Relaxed point defects in W4Te2Cu2O11 (Immm)

Each is one defect in a periodic cell, named by the atoms that it adds and removes. Nearby atoms may have rearranged, and its site needn't be the most stable one. Unless it was free, the lattice is the bulk crystal's, which may come from another functional.

One O vacancy (Cu10O54Te10W20), relaxed in r2SCAN:
94
Lattice="-7.5305 3.8113 0 3.7653 7.6225 0 -1.8826 1.9056 -21.2896" pbc="T T T"
O -5.609 5.64 -21.272
O -5.638 9.455 -21.278
O -1.89 9.53 -21.272
O -1.858 5.702 -21.209
W 1.902 9.37 -19.517
O -7.506 5.628 -19.403
W -5.625 5.702 -19.426
W -5.633 9.462 -19.422
W -1.864 9.532 -19.415
O 0.028 9.501 -19.446
O -5.655 11.358 -19.361
O -1.849 3.72 -19.271
O -3.742 5.706 -19.28
O 0.013 5.686 -19.27
O -5.649 7.558 -19.251
O -3.753 9.517 -19.338
W -1.862 5.736 -19.179
O -1.864 7.696 -19.057
O -5.581 3.787 -19.034
O -1.855 1.858 -17.417
W -1.864 3.931 -17.341
O -5.643 5.788 -17.214
O -5.665 9.562 -17.226
O -1.814 9.617 -17.224
O -1.873 5.917 -17.136
O 0.025 7.703 -16.861
O -3.728 11.461 -16.929
O -3.63 3.893 -16.8
O -7.626 7.682 -16.801
O -3.774 7.736 -16.831
W -5.626 11.483 -16.651
W -5.627 3.882 -16.644
W -5.637 7.672 -16.593
W -1.863 7.765 -16.563
O -5.64 3.88 -14.96
O -5.586 11.562 -14.97
O -5.663 7.658 -14.914
O -1.859 7.811 -14.879
Te -3.731 5.737 -12.405
Te 0.016 5.736 -12.404
Te -7.528 5.754 -12.4
Te -3.751 9.568 -12.409
Te 0.031 9.582 -12.402
Cu -1.866 1.937 -10.594
Cu -3.746 3.846 -10.619
Cu 0.024 3.842 -10.625
Cu -5.629 5.747 -10.619
Cu -1.861 5.75 -10.601
Cu -3.741 7.659 -10.644
Cu 0.018 7.657 -10.647
Cu -5.626 9.556 -10.609
Cu -1.866 9.565 -10.616
Cu -3.753 11.464 -10.633
Te -5.635 3.849 -8.841
Te -1.858 3.845 -8.831
Te -5.62 7.643 -8.843
Te 1.889 7.649 -8.839
Te -1.856 7.658 -8.845
O 0.03 1.928 -6.262
O -3.738 5.681 -6.287
O 0.012 5.665 -6.251
O -3.742 9.472 -6.292
O 0.01 9.485 -6.266
W 0.022 1.902 -4.575
W -3.743 5.678 -4.604
W 0.019 5.658 -4.564
W -3.746 9.483 -4.609
W 0.02 9.479 -4.58
O -1.865 1.864 -4.319
O -5.615 5.674 -4.308
O -1.873 5.677 -4.297
O 1.911 5.68 -4.312
O -1.869 9.486 -4.308
O -3.736 3.772 -4
O 0.022 3.779 -4.011
O -3.751 7.577 -4.017
O 0.017 7.578 -3.993
O -3.744 11.395 -4.039
O 0.028 1.907 -2.178
O 0.019 5.661 -2.16
O 0.016 9.457 -2.132
O -3.746 5.657 -1.986
O -3.744 9.5 -2.047
O -5.617 3.771 -1.933
W -3.746 3.782 -1.859
O -1.851 3.758 -1.864
O -5.636 7.59 -1.876
O -1.872 7.569 -1.901
O 1.901 7.588 -1.905
W -3.744 11.38 -1.915
W -3.744 7.577 -1.848
W 0.02 7.585 -1.849
W 0.021 3.768 -1.706
O -3.726 11.353 -0.067
